Relaxed point defects in Zr2Os3Ir (Cmcm)

Each is one defect in a periodic cell, named by the atoms that it adds and removes. Nearby atoms may have rearranged, and its site needn't be the most stable one. Unless it was free, the lattice is the bulk crystal's, which may come from another functional.

One interstitial O atom (Ir2OOs6Zr4), relaxed in r2SCAN with the lattice free:
13
Lattice="5.2404 -0.0497 -0.0374 -2.5761 -4.5465 -0.0221 -5.179 -0.0261 -8.7142" pbc="T T T"
O -3.655 -3.344 -8.252
Zr -2.576 -1.593 -8.144
Ir -0.127 -1.564 -6.607
Os -1.186 -3.942 -6.539
Os -3.961 -3.774 -6.254
Zr -2.539 -1.538 -4.953
Os 0.101 -0.108 -4.331
Zr 0.142 -3.084 -3.851
Ir -2.564 -2.984 -2.334
Os -1.309 -0.763 -2.207
Os 1.448 -0.797 -2.213
Zr -0.07 -2.945 -0.756
Os 0.279 -0.079 -0.134
